Relaxed crystal structures

KNiCuP2 (P4/nmm), relaxed in r2SCAN:
{"group": "P4/nmm", "origin": 2, "cell": {"a": 3.883, "c": 12.491}, "sites": [["Ni", "2a", 0.75, 0.25, 0], ["Cu", "2b", 0.75, 0.25, 0.5], ["P", "2c", 0.25, 0.25, 0.0841], ["P", "2c", 0.25, 0.25, 0.401], ["K", "2c", 0.25, 0.25, 0.7501]]}

SrCoCuP2 (P4/nmm), relaxed in r2SCAN:
{"group": "P4/nmm", "origin": 2, "cell": {"a": 3.86, "c": 11.422}, "sites": [["Co", "2a", 0.75, 0.25, 0], ["Cu", "2b", 0.75, 0.25, 0.5], ["P", "2c", 0.25, 0.25, 0.0923], ["P", "2c", 0.25, 0.25, 0.3849], ["Sr", "2c", 0.25, 0.25, 0.7476]]}

SrRhCuP2 (P4/nmm), relaxed in r2SCAN:
{"group": "P4/nmm", "origin": 2, "cell": {"a": 3.938, "c": 11.649}, "sites": [["Rh", "2a", 0.75, 0.25, 0], ["Cu", "2b", 0.75, 0.25, 0.5], ["P", "2c", 0.25, 0.25, 0.1089], ["P", "2c", 0.25, 0.25, 0.39], ["Sr", "2c", 0.25, 0.25, 0.7342]]}

LaRuCuP2 (P4/nmm), no spin, relaxed in r2SCAN:
{"group": "P4/nmm", "origin": 2, "cell": {"a": 3.988, "c": 10.989}, "sites": [["Ru", "2a", 0.75, 0.25, 0], ["Cu", "2b", 0.75, 0.25, 0.5], ["P", "2c", 0.25, 0.25, 0.1039], ["P", "2c", 0.25, 0.25, 0.3797], ["La", "2c", 0.25, 0.25, 0.7415]]}

YRuCuP2 (P4/nmm), no spin, relaxed in r2SCAN:
{"group": "P4/nmm", "origin": 2, "cell": {"a": 3.966, "c": 9.856}, "sites": [["Ru", "2a", 0.75, 0.25, 0], ["Cu", "2b", 0.75, 0.25, 0.5], ["P", "2c", 0.25, 0.25, 0.1213], ["P", "2c", 0.25, 0.25, 0.3631], ["Y", "2c", 0.25, 0.25, 0.7542]]}

CeRuCuP2 (P4/nmm), relaxed in r2SCAN:
{"group": "P4/nmm", "origin": 2, "cell": {"a": 3.971, "c": 10.618}, "sites": [["Ru", "2a", 0.75, 0.25, 0], ["Cu", "2b", 0.75, 0.25, 0.5], ["P", "2c", 0.25, 0.25, 0.1093], ["P", "2c", 0.25, 0.25, 0.3739], ["Ce", "2c", 0.25, 0.25, 0.7463]]}

CaRuZnP2 (P4/nmm), no spin, relaxed in r2SCAN:
{"group": "P4/nmm", "origin": 2, "cell": {"a": 3.967, "c": 11.567}, "sites": [["Ru", "2a", 0.75, 0.25, 0], ["Zn", "2b", 0.75, 0.25, 0.5], ["P", "2c", 0.25, 0.25, 0.0993], ["P", "2c", 0.25, 0.25, 0.3717], ["Ca", "2c", 0.25, 0.25, 0.7676]]}

LaRuAgP2 (P4/nmm), no spin, relaxed in r2SCAN:
{"group": "P4/nmm", "origin": 2, "cell": {"a": 4.045, "c": 11.412}, "sites": [["Ru", "2a", 0.75, 0.25, 0], ["Ag", "2b", 0.75, 0.25, 0.5], ["P", "2c", 0.25, 0.25, 0.0983], ["P", "2c", 0.25, 0.25, 0.3433], ["La", "2c", 0.25, 0.25, 0.7566]]}

LaRuAuP2 (P4/nmm), relaxed in r2SCAN:
{"group": "P4/nmm", "origin": 2, "cell": {"a": 4.085, "c": 11.277}, "sites": [["Ru", "2a", 0.75, 0.25, 0], ["Au", "2b", 0.75, 0.25, 0.5], ["P", "2c", 0.25, 0.25, 0.0994], ["P", "2c", 0.25, 0.25, 0.3004], ["La", "2c", 0.25, 0.25, 0.7531]]}

EuRhCuP2 (P4/nmm), relaxed in r2SCAN:
{"group": "P4/nmm", "origin": 2, "cell": {"a": 3.914, "c": 10.99}, "sites": [["Rh", "2a", 0.75, 0.25, 0], ["Cu", "2b", 0.75, 0.25, 0.5], ["P", "2c", 0.25, 0.25, 0.1181], ["P", "2c", 0.25, 0.25, 0.379], ["Eu", "2c", 0.25, 0.25, 0.7384]]}
